Relaxed point defects in C6H12O3N2 (P-1)

Each is one defect in a periodic cell, named by the atoms that it adds and removes. Nearby atoms may have rearranged, and its site needn't be the most stable one. Unless it was free, the lattice is the bulk crystal's, which may come from another functional.

B in place of one C atom (BC35H72N12O18, charge -1), loosely relaxed in r2SCAN+rVV10:
138
Lattice="-4.6954 2.4376 -8.2647 5.3761 -4.0992 -8.223 -10.4934 -6.5091 0.0181" pbc="T T T"
O -1.496 -3.066 -16.173
N -8.765 -7.5 -14.969
H -4.471 -5.647 -14.703
H -1.736 -3.784 -14.634
C -10.011 -7.31 -14.231
H 0.036 -1.776 -14.025
H -4.392 -2.668 -13.932
O -1.966 -4.116 -13.736
H -8.182 -4.86 -13.593
C -6.856 -7.363 -13.421
O -7.018 -6.125 -13.364
H -9.825 -6.8 -13.283
H -2.123 -2.385 -12.909
N -5.962 -8.009 -12.679
N -2.351 -1.403 -12.733
H -5.996 -4.777 -12.539
H -1.683 -0.752 -12.186
H -5.325 -7.43 -12.124
N -5.355 -4.194 -11.991
H -5.558 -3.203 -11.799
H 1.317 -3.21 -11.769
O -11.162 -6.326 -11.429
H -1.49 -5.458 -11.411
B -11.282 -4.994 -11.382
O -4.276 -6.072 -11.331
H -8.375 -5.631 -11.298
C -4.447 -4.838 -11.268
H -10.078 -7.38 -11.178
O 1.082 -1.635 -11.058
H -3.031 -7.262 -11.035
O -5.73 -1.612 -10.974
H -6.876 -9.618 -10.775
H -3.267 -3.086 -10.817
H -7.679 -4.122 -10.666
H -0.816 -3.971 -10.708
H -10.068 -3.191 -10.744
C -1.279 -4.936 -10.474
C -8.143 -5.075 -10.384
C -10.462 -4.11 -10.29
C -3.623 -3.987 -10.306
C 3.265 -4.016 -10.292
H -5.965 -1.943 -10.074
H 0.91 -1.946 -10.144
H -3.124 -0.077 -10.037
H -6.841 -6.752 -9.916
N -9.377 -4.824 -9.656
N -2.523 -4.719 -9.741
C -0.421 -5.798 -9.522
H -11.16 -3.799 -9.503
H -4.291 -3.677 -9.492
H 2.587 -3.713 -9.484
C -3.592 0.755 -9.511
C -7.28 -5.894 -9.404
H 0.405 -5.208 -9.121
H -13.283 -5.138 -9.082
H -8.816 -2.185 -9.12
H -1.913 -2.074 -9.134
H -5.611 -8.623 -9.042
H -6.46 -5.285 -9.015
C -2.641 -5.46 -8.627
O 0.725 -2.759 -8.591
O -6.141 -2.707 -8.568
C -5.839 1.058 -8.647
H -1.635 -7.31 -8.456
C -9.492 -5.511 -8.523
H -4.803 -0.777 -8.462
C -1.378 -6.248 -8.404
C -4.562 0.29 -8.411
H -8.514 -7.379 -8.324
C -8.242 -6.32 -8.28
C -8.445 -1.958 -8.116
C -1.549 -1.933 -8.112
H -8.205 -0.89 -8.091
C -5.24 -8.429 -8.032
H -5.001 -7.362 -7.983
H -1.26 -0.879 -8.033
O -3.666 -5.47 -7.918
C -0.307 -2.757 -7.894
C -7.171 -2.72 -7.863
C -3.957 -9.195 -7.82
O -10.51 -5.484 -7.79
H -1.003 -6.058 -7.394
H -10.213 -3.013 -7.398
H -3.357 -2.96 -7.437
H -4.208 0.483 -7.394
H -7.861 -6.134 -7.271
H 3.485 -2.985 -7.335
H 1.344 -4.504 -6.97
H -12.346 -4.405 -6.99
C -9.403 -2.401 -6.996
C -2.532 -2.38 -7.017
C -6.188 -8.896 -6.912
H -5.514 -4.476 -6.937
N -0.463 -3.517 -6.794
N -7.288 -3.433 -6.733
H -2.957 -1.533 -6.478
H -6.621 -8.059 -6.362
H -3.787 -6.173 -6.373
H -10.799 -6.19 -6.319
C 0.645 -4.202 -6.182
C -13.029 -4.113 -6.182
C -6.189 -4.144 -6.139
C -1.695 -3.255 -6.06
C -8.543 -3.226 -6.017
H -8.99 -4.196 -5.775
H -2.186 -4.203 -5.815
H -13.37 -5.026 -5.681
H -6.544 -5.032 -5.6
O -11.081 -6.513 -5.424
O -3.969 -6.455 -5.447
H -6.774 -0.806 -5.392
H -0.033 -0.799 -5.293
C -5.38 -3.265 -5.191
C 1.398 -3.287 -5.208
O 1.118 -2.072 -5.176
H -8.35 -2.693 -5.082
H -1.466 -2.732 -5.127
O -5.559 -2.028 -5.141
H -11.151 -4.908 -4.64
H -4.275 -4.889 -4.621
H -8.171 -7.15 -4.49
N -4.466 -3.89 -4.463
H -4.476 -0.685 -4.316
N -7.45 -6.663 -3.968
H -3.831 -3.304 -3.913
N -3.843 -0.107 -3.754
H -7.664 -5.697 -3.738
H 0.053 -1.39 -3.153
O -2.735 -1.986 -3.144
C -2.923 -0.754 -3.052
H -1.574 -3.243 -2.842
O -7.794 -3.92 -2.737
H -9.791 -6.397 -2.452
C 0.245 -0.851 -2.221
H -8.02 -4.339 -1.879
H -5.381 -2.551 -1.837
N -1.009 -0.644 -1.498
O -8.313 -5.065 -0.31

B in place of one C atom (BC35H72N12O18, charge +1), loosely relaxed in r2SCAN+rVV10:
138
Lattice="-4.6954 2.4376 -8.2647 5.3761 -4.0992 -8.223 -10.4934 -6.5091 0.0181" pbc="T T T"
O -1.545 -3.033 -16.016
N -8.678 -7.394 -15.09
H -4.166 -5.402 -14.866
H -1.836 -3.899 -14.607
C -7.618 -8.115 -14.45
C -9.932 -7.089 -14.418
H 0.055 -1.516 -14.17
H -4.032 -2.556 -13.964
O -2.095 -4.24 -13.712
H -8.242 -4.811 -13.555
C -6.816 -7.234 -13.498
H -9.737 -6.523 -13.499
O -6.935 -5.993 -13.519
C -2.771 -1.008 -13.242
H -2.06 -2.868 -12.891
N -5.99 -7.874 -12.67
H -5.872 -4.762 -12.583
N -2.04 -1.845 -12.579
H -5.324 -7.301 -12.132
N -5.271 -4.221 -11.954
H -1.31 -1.566 -11.911
H 1.285 -3.307 -11.703
H -5.459 -3.232 -11.74
H -8.386 -6.207 -11.476
O -11.445 -5.702 -11.539
O -4.214 -6.128 -11.309
H -8.071 -4.476 -11.3
H -1.443 -5.537 -11.228
C -4.393 -4.894 -11.214
H -10.135 -7.306 -10.976
O 0.331 -1.766 -10.985
O -5.558 -1.593 -10.907
C -8.335 -5.385 -10.753
C -10.777 -4.66 -10.765
H 3.595 -3.146 -10.675
H -3.262 -3.149 -10.649
H -0.806 -4.052 -10.488
C -1.274 -5.022 -10.28
C -3.625 -4.075 -10.187
C 3.228 -4.048 -10.17
N -9.64 -5.211 -10.101
H -11.471 -4.271 -10.014
H 0.426 -2.04 -10.031
H -5.752 -1.94 -10
H -6.624 -6.429 -9.879
H -3.338 -0.24 -9.902
C -7.381 -5.698 -9.589
N -2.541 -4.804 -9.595
H -4.328 -3.796 -9.391
H 2.532 -3.735 -9.382
C -3.667 0.659 -9.377
H -5.379 -8.594 -9.306
C -0.453 -5.885 -9.296
H -6.857 -4.788 -9.285
H -8.709 -2.537 -9.255
H 0.449 -5.358 -8.972
H -13.277 -5.314 -9.006
C -9.658 -5.636 -8.812
H -2.022 -2.455 -8.747
H -8.22 -0.985 -8.583
C -8.299 -6.191 -8.464
O 0.715 -2.665 -8.522
O -5.995 -2.63 -8.495
C -5.884 1.061 -8.485
H -8.4 -7.284 -8.449
C -2.663 -5.426 -8.414
C -5.023 -8.356 -8.299
H -4.728 -7.301 -8.308
C -8.387 -2.036 -8.332
H -4.86 -0.766 -8.17
C -4.613 0.3 -8.218
C -1.393 -6.176 -8.111
O -10.66 -5.592 -8.08
C -3.798 -9.177 -7.988
H -1.639 -7.238 -8.006
H -1.444 -0.961 -8.029
C -7.088 -2.657 -7.89
C -1.562 -2.034 -7.848
O -3.69 -5.364 -7.709
C -0.198 -2.65 -7.674
H -6.878 -9.254 -7.565
H -7.998 -5.883 -7.459
H -10.313 -2.661 -7.475
C -6.027 -8.685 -7.18
C -9.354 -2.248 -7.153
H -4.23 0.58 -7.231
H -1.006 -5.852 -7.138
H -12.307 -4.376 -7.003
H -5.521 -4.389 -6.868
H 1.65 -4.193 -6.928
H -3.205 -2.989 -6.777
H -6.408 -7.775 -6.71
N -7.275 -3.306 -6.733
C -2.336 -2.367 -6.562
H -10.722 -6.144 -6.529
N -0.102 -3.202 -6.444
H -3.98 -6.128 -6.257
C -8.622 -3.201 -6.182
H -9.077 -4.199 -6.142
C -6.217 -4.041 -6.094
H -2.691 -1.467 -6.056
C 1.014 -4.013 -6.047
H -13.387 -4.886 -5.689
C -1.341 -3.139 -5.668
O -10.808 -6.349 -5.557
H -6.627 -4.918 -5.583
H -0.441 -0.793 -5.493
O -4.183 -6.51 -5.367
H -1.68 -4.156 -5.435
H -6.849 -0.889 -5.312
H -8.582 -2.801 -5.165
C -5.411 -3.208 -5.109
O -5.59 -1.972 -5.01
H -9.007 -6.243 -4.856
O 1.93 -2.151 -4.859
H -1.148 -2.645 -4.711
H -4.309 -4.851 -4.593
H -11.192 -4.768 -4.611
N -4.488 -3.856 -4.411
N -8.154 -6.397 -4.32
H -4.486 -0.77 -4.222
B -7.766 -7.707 -4.091
H -7.856 -5.568 -3.791
H -3.865 -3.3 -3.819
N -3.843 -0.178 -3.676
H -5.752 -6.314 -3.188
O -2.722 -2.033 -3.019
H -0.011 -1.383 -3.017
H -8.272 -3.251 -2.9
C -2.931 -0.806 -2.935
O -7.642 -3.995 -2.817
H -1.493 -3.292 -2.754
H -9.815 -6.434 -2.256
C 0.197 -0.885 -2.061
H -7.828 -4.371 -1.925
H -5.524 -2.708 -1.569
N -1.055 -0.664 -1.352
O -8.13 -5.166 -0.437

B in place of one C atom (BC35H72N12O18, atomic moments summing to 0.7 μB), loosely relaxed in r2SCAN+rVV10:
138
Lattice="-4.6954 2.4376 -8.2647 5.3761 -4.0992 -8.223 -10.4934 -6.5091 0.0181" pbc="T T T"
O -1.515 -3.055 -16.16
N -8.749 -7.525 -14.979
H -4.455 -5.59 -14.679
H -1.74 -3.784 -14.643
C -10.005 -7.318 -14.268
H 0.029 -1.78 -14.064
H -4.403 -2.632 -13.948
O -1.975 -4.102 -13.738
H -8.216 -4.878 -13.582
C -6.876 -7.384 -13.391
H -9.818 -6.803 -13.322
O -7.07 -6.154 -13.308
H -2.143 -2.483 -12.952
N -2.347 -1.492 -12.76
N -5.97 -8.022 -12.656
H -5.978 -4.807 -12.555
H -1.704 -0.913 -12.199
H -5.337 -7.44 -12.097
N -5.339 -4.227 -12.002
H 1.33 -3.268 -11.801
H -5.532 -3.231 -11.82
O -11.097 -6.213 -11.437
H -1.49 -5.473 -11.387
B -11.324 -4.94 -11.449
O -4.273 -6.108 -11.32
H -8.387 -5.595 -11.31
C -4.44 -4.871 -11.263
H -9.964 -7.436 -11.198
H -3.011 -7.283 -11.039
O 1.166 -1.658 -11.021
O -5.693 -1.632 -11.001
H -3.284 -3.111 -10.799
H 3.598 -3.136 -10.805
H -7.645 -4.083 -10.743
H -0.831 -3.979 -10.685
C -8.118 -5.015 -10.419
C -1.285 -4.949 -10.449
C -10.405 -4.025 -10.261
C -3.636 -4.016 -10.29
C 3.242 -4.04 -10.298
H -5.931 -1.956 -10.1
H 0.926 -1.965 -10.114
H -3.158 -0.107 -10.011
H -6.81 -6.679 -9.949
N -9.34 -4.713 -9.689
N -2.532 -4.736 -9.722
C -0.423 -5.798 -9.492
H -11.163 -3.751 -9.523
H -4.314 -3.711 -9.483
H 2.556 -3.734 -9.499
C -3.621 0.732 -9.49
C -7.261 -5.83 -9.435
H -5.552 -8.643 -9.09
H -13.315 -5.159 -9.056
H 0.402 -5.203 -9.092
H -8.82 -2.1 -9.111
H -1.962 -2.095 -9.127
H -6.456 -5.212 -9.03
C -2.647 -5.47 -8.602
O -6.161 -2.708 -8.585
O 0.7 -2.671 -8.575
C -5.859 1.052 -8.638
C -9.478 -5.466 -8.549
H -4.844 -0.794 -8.453
H -8.514 -7.331 -8.396
H -1.627 -7.313 -8.419
C -1.377 -6.248 -8.372
C -4.594 0.27 -8.392
C -8.232 -6.273 -8.329
C -5.189 -8.452 -8.075
C -8.443 -1.909 -8.101
C -1.603 -1.921 -8.109
H -8.181 -0.846 -8.06
H -4.933 -7.389 -8.025
H -1.359 -0.856 -8.041
O -3.671 -5.481 -7.891
O -10.504 -5.447 -7.86
C -7.181 -2.699 -7.868
C -0.334 -2.701 -7.878
C -3.924 -9.237 -7.838
H -1.005 -6.053 -7.362
H -3.381 -2.994 -7.429
H 3.513 -2.983 -7.394
H -10.228 -2.939 -7.381
H -4.24 0.454 -7.373
H -7.862 -6.115 -7.311
C -6.158 -8.9 -6.967
H -5.522 -4.461 -6.952
H 1.332 -4.471 -6.993
H -12.331 -4.424 -6.963
C -2.569 -2.394 -7.009
C -9.403 -2.345 -6.981
N -0.459 -3.455 -6.773
N -7.301 -3.42 -6.74
H -3.015 -1.557 -6.47
H -6.588 -8.053 -6.429
H -3.838 -6.192 -6.356
H -10.803 -6.235 -6.321
C 0.644 -4.167 -6.195
C -13.028 -4.138 -6.166
C -6.202 -4.137 -6.155
C -1.711 -3.248 -6.054
C -8.545 -3.188 -6.014
H -9.004 -4.15 -5.762
H -2.166 -4.219 -5.826
H -13.377 -5.053 -5.675
H -6.562 -5.028 -5.625
O -4.025 -6.488 -5.435
H -6.785 -0.789 -5.371
O -0.555 -0.051 -5.447
H 0.009 -0.843 -5.318
C -5.402 -3.266 -5.192
C 1.43 -3.294 -5.216
H -8.335 -2.657 -5.081
H -1.51 -2.731 -5.11
O 1.224 -2.066 -5.146
O -5.584 -2.031 -5.131
H -4.273 -4.886 -4.653
H -11.15 -4.915 -4.618
N -4.486 -3.898 -4.464
H -8.237 -7.041 -4.395
H -4.479 -0.74 -4.334
N -7.486 -6.543 -3.921
H -3.844 -3.311 -3.92
N -3.841 -0.161 -3.779
H -7.68 -5.582 -3.637
O -2.738 -2.032 -3.134
H 0.029 -1.416 -3.138
C -2.926 -0.799 -3.056
H -1.548 -3.271 -2.873
O -7.784 -3.948 -2.704
H -5.376 -5.63 -2.628
H -9.814 -6.422 -2.435
C 0.221 -0.877 -2.206
H -8.032 -4.335 -1.83
H -5.375 -2.549 -1.805
N -1.035 -0.659 -1.496
O -8.271 -5.133 -0.318

F in place of one O atom (C36FH72N12O17, charge +1), loosely relaxed in r2SCAN+rVV10:
138
Lattice="-4.6954 2.4376 -8.2647 5.3761 -4.0992 -8.223 -10.4934 -6.5091 0.0181" pbc="T T T"
O -1.532 -2.998 -16.161
N -8.725 -7.545 -15.034
H -4.456 -5.595 -14.731
H -1.718 -3.793 -14.672
C -9.958 -7.301 -14.299
H 0.059 -1.75 -14.072
O -1.946 -4.118 -13.767
H -8.268 -4.885 -13.562
C -6.859 -7.391 -13.442
H -9.732 -6.771 -13.367
O -7.059 -6.16 -13.378
H -2.197 -2.576 -13.01
N -2.374 -1.577 -12.805
N -5.975 -8.029 -12.678
H -5.952 -4.885 -12.582
H -1.742 -1.046 -12.212
H -5.344 -7.444 -12.116
N -5.316 -4.306 -12.023
H -5.515 -3.313 -11.844
H 1.319 -3.245 -11.8
O -11.142 -6.186 -11.362
H -1.555 -5.583 -11.363
H -8.204 -5.462 -11.36
O -4.245 -6.178 -11.31
C -4.427 -4.942 -11.265
C -11.276 -4.911 -11.246
O -5.691 -1.664 -11.054
H -10.369 -6.805 -10.872
H -6.859 -9.625 -10.81
H -3.309 -3.164 -10.794
H -0.857 -4.082 -10.734
H -7.648 -3.955 -10.608
F -9.649 -7.774 -10.544
C -1.32 -5.034 -10.447
C -8.062 -4.948 -10.404
C -10.454 -4.094 -10.282
C -3.648 -4.072 -10.283
C 3.262 -4.003 -10.305
H -5.908 -1.975 -10.142
H -3.245 -0.176 -10.028
H -6.757 -6.627 -9.937
N -9.348 -4.812 -9.721
N -2.541 -4.77 -9.695
C -0.447 -5.86 -9.48
H -11.134 -3.794 -9.472
H -4.341 -3.773 -9.487
H 2.587 -3.677 -9.505
H 0.647 -1.974 -9.488
C -3.656 0.689 -9.505
C -7.193 -5.768 -9.425
H -5.529 -8.627 -9.128
H 0.38 -5.259 -9.093
H -13.318 -5.235 -9.083
H -8.783 -2.116 -9.149
H -2.041 -2.075 -9.134
H -6.37 -5.159 -9.045
C -9.44 -5.516 -8.578
C -2.654 -5.485 -8.561
O -6.121 -2.676 -8.603
O 0.657 -2.622 -8.632
C -5.874 1.077 -8.633
H -1.674 -7.35 -8.398
C -1.399 -6.291 -8.35
H -4.906 -0.79 -8.43
C -4.628 0.268 -8.39
C -8.132 -6.198 -8.284
H -8.308 -7.276 -8.247
C -5.151 -8.45 -8.117
H -4.876 -7.391 -8.064
C -8.42 -1.908 -8.137
C -1.659 -1.871 -8.127
H -8.179 -0.84 -8.106
H -1.42 -0.802 -8.083
C -3.901 -9.259 -7.895
O -10.488 -5.568 -7.905
C -7.143 -2.67 -7.889
C -0.401 -2.635 -7.897
O -3.663 -5.459 -7.831
H -10.19 -2.968 -7.413
H -3.406 -2.953 -7.392
H 3.557 -2.974 -7.414
H -4.26 0.463 -7.378
H -1.011 -6.119 -7.341
H -7.787 -5.903 -7.29
H 1.334 -4.409 -7.09
C -6.113 -8.885 -6.998
H -12.29 -4.419 -7.026
H -5.473 -4.382 -6.97
C -2.588 -2.35 -6.993
C -9.38 -2.347 -7.018
N -0.456 -3.369 -6.813
N -7.263 -3.368 -6.747
H -6.538 -8.029 -6.472
H -10.743 -6.229 -6.351
H -3.017 -1.51 -6.447
H -3.927 -6.21 -6.318
C 0.657 -4.116 -6.278
C -12.994 -4.148 -6.23
C -6.159 -4.08 -6.168
C -1.703 -3.195 -6.059
C -8.513 -3.155 -6.031
H -13.33 -5.077 -5.754
H 0.285 -5.03 -5.803
H -2.121 -4.183 -5.839
H -8.955 -4.125 -5.771
H -6.511 -4.991 -5.67
O -10.991 -6.554 -5.454
O -4.148 -6.54 -5.413
H -6.753 -0.803 -5.397
C 1.466 -3.309 -5.267
H 0.087 -0.816 -5.327
C -5.361 -3.242 -5.177
O 1.324 -2.071 -5.176
H -1.477 -2.686 -5.119
H -8.325 -2.604 -5.105
O -5.532 -2.006 -5.101
H -11.135 -4.916 -4.652
H -4.276 -4.893 -4.637
N -4.463 -3.898 -4.448
H -8.104 -7.345 -4.28
H -4.513 -0.705 -4.305
H -3.825 -3.33 -3.884
N -7.49 -6.753 -3.701
N -3.868 -0.127 -3.749
H -7.683 -5.742 -3.546
O -2.733 -1.987 -3.142
H -0.011 -1.427 -3.145
H -8.416 -3.383 -2.97
C -2.927 -0.761 -3.043
H -1.541 -3.3 -2.911
O -7.866 -4.181 -2.826
H -5.422 -5.621 -2.527
H -9.808 -6.448 -2.446
C 0.206 -0.892 -2.216
H -8.073 -4.462 -1.899
H -5.39 -2.616 -1.777
N -1.034 -0.639 -1.493
O -8.258 -5.179 -0.391

F in place of one O atom (C36FH72N12O17, charge -1), loosely relaxed in r2SCAN+rVV10:
138
Lattice="-4.6954 2.4376 -8.2647 5.3761 -4.0992 -8.223 -10.4934 -6.5091 0.0181" pbc="T T T"
O -1.641 -3.053 -16.068
N -8.854 -7.402 -14.891
H -4.37 -5.657 -14.598
H -1.889 -3.827 -14.537
C -7.793 -8.176 -14.306
C -10.1 -7.127 -14.173
H -4.421 -2.583 -13.818
H -0.043 -1.553 -13.837
O -2.156 -4.199 -13.666
H -8.21 -4.892 -13.635
H -1.515 -4.914 -13.503
C -6.883 -7.334 -13.421
H -9.883 -6.527 -13.282
O -7.03 -6.096 -13.333
N -5.936 -7.993 -12.768
H -2.068 -2.461 -12.826
N -2.307 -1.484 -12.623
H -5.98 -4.803 -12.516
H -5.274 -7.427 -12.227
H -1.649 -0.941 -12.053
N -5.334 -4.234 -11.959
H 1.003 -3.538 -11.948
F 0.095 -2.579 -11.893
H -5.513 -3.239 -11.755
O -4.233 -6.123 -11.381
H -1.441 -5.713 -11.354
H -8.491 -5.362 -11.384
C -4.401 -4.888 -11.285
H -8.902 -7.98 -11.194
C -11.347 -4.815 -11.172
H -8.235 -7.637 -11.062
O -11.162 -6.043 -11.149
H -3.093 -7.345 -11.034
O -5.592 -1.66 -10.961
H -0.819 -4.109 -10.895
H 3.509 -3.288 -10.853
H -7.77 -3.858 -10.762
H -3.19 -3.16 -10.849
C -1.226 -5.05 -10.509
C -8.224 -4.814 -10.475
C -3.559 -4.05 -10.331
C -10.562 -3.893 -10.234
H -6.794 -6.426 -10.105
H -5.822 -1.969 -10.053
N -2.467 -4.796 -9.774
H -3.24 -0.149 -9.782
N -9.425 -4.572 -9.682
H 2.416 -3.816 -9.567
C -7.325 -5.654 -9.547
C -0.326 -5.736 -9.468
H -4.213 -3.725 -9.513
H -11.231 -3.608 -9.414
C -3.713 0.719 -9.317
H -1.661 -2.246 -9.233
H -5.647 -8.592 -9.059
H -6.576 -5.013 -9.078
H -8.786 -2.103 -9.086
H 0.368 -5.008 -9.039
H -13.411 -5.152 -8.908
H -8.596 -7.26 -8.726
C -2.562 -5.477 -8.627
C -9.53 -5.385 -8.615
H -1.533 -7.319 -8.505
C -8.291 -6.231 -8.5
O -6.112 -2.683 -8.538
C -5.979 1.051 -8.531
C -1.293 -6.257 -8.391
O 0.961 -2.664 -8.418
H -1.142 -0.867 -8.289
C -1.377 -1.932 -8.224
H -4.931 -0.756 -8.202
C -4.703 0.315 -8.21
C -8.416 -1.933 -8.072
C -5.286 -8.377 -8.047
H -5.026 -7.314 -8.019
H -8.158 -0.873 -8.003
O -3.577 -5.459 -7.901
O -10.532 -5.412 -7.871
C -7.158 -2.733 -7.861
C -4.029 -9.165 -7.775
C -0.125 -2.677 -7.831
H -7.914 -6.224 -7.475
H -3.282 -2.794 -7.545
H -0.943 -6.114 -7.364
H -10.24 -2.925 -7.381
H 3.444 -2.942 -7.354
H -4.378 0.571 -7.197
C -2.414 -2.271 -7.136
H -5.521 -4.571 -7.035
C -9.38 -2.397 -6.965
C -6.263 -8.806 -6.936
H -12.551 -4.508 -6.88
H 1.384 -4.472 -6.822
N -7.312 -3.553 -6.805
N -0.366 -3.398 -6.712
H -2.773 -1.369 -6.636
H -6.75 -7.95 -6.465
H -10.707 -6.218 -6.386
H -3.791 -6.199 -6.416
C -6.207 -4.271 -6.235
C 0.676 -4.135 -6.056
C -8.555 -3.349 -6.07
C -1.672 -3.168 -6.115
H -2.183 -4.126 -5.955
H -9.047 -4.313 -5.908
H -6.555 -5.174 -5.724
O -10.917 -6.51 -5.466
O -4.055 -6.526 -5.523
H -13.591 -4.892 -5.484
C -5.426 -3.381 -5.266
H 0.107 -0.812 -5.331
O -5.647 -2.157 -5.231
C 1.459 -3.286 -5.057
H -8.334 -2.901 -5.098
H -1.563 -2.676 -5.143
O 1.242 -2.058 -4.958
H -4.281 -4.969 -4.702
H -11.141 -4.894 -4.727
N -4.512 -3.981 -4.517
H -4.374 -1.08 -4.437
H -8.185 -7.25 -4.215
H -3.88 -3.388 -3.958
N -3.823 -0.414 -3.882
N -7.531 -6.641 -3.713
H -7.752 -5.653 -3.54
O -2.742 -2.234 -3.051
C -2.962 -0.989 -3.071
H -0.018 -1.528 -3.003
H -1.508 -3.342 -2.85
O -7.929 -4.053 -2.681
H -5.559 -5.42 -2.493
H -9.911 -6.496 -2.345
C 0.136 -0.95 -2.088
C -2.236 -0.066 -2.091
H -8.17 -4.386 -1.784
H -5.108 -2.432 -1.699
N -1.144 -0.727 -1.421
O -8.38 -5.099 -0.26

F in place of one O atom (C36FH72N12O17, atomic moments summing to 0.6 μB), loosely relaxed in r2SCAN+rVV10:
138
Lattice="-4.6954 2.4376 -8.2647 5.3761 -4.0992 -8.223 -10.4934 -6.5091 0.0181" pbc="T T T"
O -1.541 -2.987 -16.214
N -8.766 -7.53 -14.931
H -4.489 -5.622 -14.745
H -1.754 -3.78 -14.725
C -9.971 -7.261 -14.156
H 0.053 -1.699 -13.88
O -1.989 -4.129 -13.832
H -8.126 -4.783 -13.551
C -6.85 -7.391 -13.411
O -7.033 -6.158 -13.358
H -9.717 -6.699 -13.248
H -2.23 -2.561 -13.015
N -2.44 -1.573 -12.81
N -5.953 -8.026 -12.661
H -5.976 -4.842 -12.58
H -1.851 -1.008 -12.188
H -5.315 -7.437 -12.113
N -5.337 -4.255 -12.034
H -5.541 -3.262 -11.858
H 1.321 -3.221 -11.728
C -11.04 -5.002 -11.459
H -1.601 -5.564 -11.437
O -4.267 -6.121 -11.31
H -8.264 -5.619 -11.308
C -4.442 -4.886 -11.28
H -3.087 -7.453 -11.112
O -11.391 -6.32 -11.145
H -10.595 -6.864 -10.95
O -5.704 -1.652 -11.037
H -6.772 -9.599 -10.845
H -0.848 -4.078 -10.828
H -3.307 -3.108 -10.831
H -7.665 -4.088 -10.653
H -10.14 -3.221 -10.719
F 0.921 -1.626 -10.733
C -1.329 -5.017 -10.531
C -8.089 -5.062 -10.382
C -10.469 -4.192 -10.327
C -3.643 -4.014 -10.315
C 3.331 -3.959 -10.323
H -5.945 -1.965 -10.132
H -6.761 -6.708 -9.861
H -3.105 -0.081 -9.927
N -2.526 -4.724 -9.756
N -9.357 -4.869 -9.69
H 0.726 -2.099 -9.747
C -0.462 -5.864 -9.578
H -11.226 -4.007 -9.548
H -4.318 -3.712 -9.506
H 2.659 -3.602 -9.535
C -7.214 -5.841 -9.378
C -3.604 0.748 -9.43
H 0.373 -5.274 -9.192
H -1.989 -2.008 -9.196
H -8.813 -2.193 -9.147
H -5.594 -8.55 -8.975
H -6.402 -5.21 -9.011
H -13.324 -5.136 -8.962
O 0.663 -2.718 -8.689
C -5.861 1.103 -8.654
C -2.654 -5.461 -8.635
O -6.139 -2.687 -8.598
H -1.71 -7.344 -8.509
C -9.459 -5.522 -8.521
H -4.902 -0.77 -8.479
C -1.411 -6.292 -8.447
C -4.626 0.286 -8.38
H -8.374 -7.316 -8.2
C -8.163 -6.242 -8.236
C -1.612 -1.874 -8.178
C -8.45 -1.947 -8.144
H -8.226 -0.875 -8.139
H -1.323 -0.82 -8.086
C -5.208 -8.403 -7.962
C -0.379 -2.697 -7.962
H -4.931 -7.346 -7.881
O -3.658 -5.434 -7.897
C -7.16 -2.683 -7.881
C -3.954 -9.217 -7.781
O -10.483 -5.525 -7.807
H -3.382 -2.951 -7.494
H -1.01 -6.143 -7.44
H -10.195 -3.02 -7.399
H 3.539 -2.991 -7.275
H -4.307 0.433 -7.344
H -7.804 -5.966 -7.24
H 1.298 -4.482 -7.105
C -2.577 -2.344 -7.074
H -12.348 -4.424 -6.985
C -9.399 -2.378 -7.014
H -5.473 -4.384 -6.933
N -0.487 -3.433 -6.864
C -6.157 -8.873 -6.849
N -7.259 -3.357 -6.721
H -3.028 -1.505 -6.542
H -6.616 -8.039 -6.317
H -10.766 -6.215 -6.297
H -3.691 -6.093 -6.344
C 0.607 -4.186 -6.308
C -13.024 -4.148 -6.166
C -6.152 -4.06 -6.134
C -1.719 -3.187 -6.114
C -8.517 -3.153 -6.013
H 0.226 -5.093 -5.826
H -2.175 -4.146 -5.849
H -13.351 -5.072 -5.676
H -8.94 -4.124 -5.731
H -6.5 -4.954 -5.6
H -6.758 -0.786 -5.46
O -11.042 -6.541 -5.405
O -3.807 -6.328 -5.394
C 1.375 -3.348 -5.289
H 0.028 -0.807 -5.269
C -5.349 -3.184 -5.182
H -1.47 -2.647 -5.196
O 1.197 -2.118 -5.206
H -8.334 -2.582 -5.098
O -5.515 -1.942 -5.138
H -11.122 -4.918 -4.627
H -4.245 -4.809 -4.603
H -7.98 -7.394 -4.397
N -4.449 -3.814 -4.436
H -4.464 -0.67 -4.293
N -7.259 -6.788 -4.006
H -3.801 -3.23 -3.9
H -7.596 -5.88 -3.678
N -3.826 -0.087 -3.734
O -2.653 -1.942 -3.17
H 0.087 -1.437 -3.104
C -2.865 -0.719 -3.057
H -1.515 -3.265 -2.904
O -7.935 -4.169 -2.795
H -9.722 -6.436 -2.445
C 0.284 -0.869 -2.189
H -8.119 -4.481 -1.88
H -5.424 -2.623 -1.886
N -0.972 -0.595 -1.496
O -8.322 -5.123 -0.287
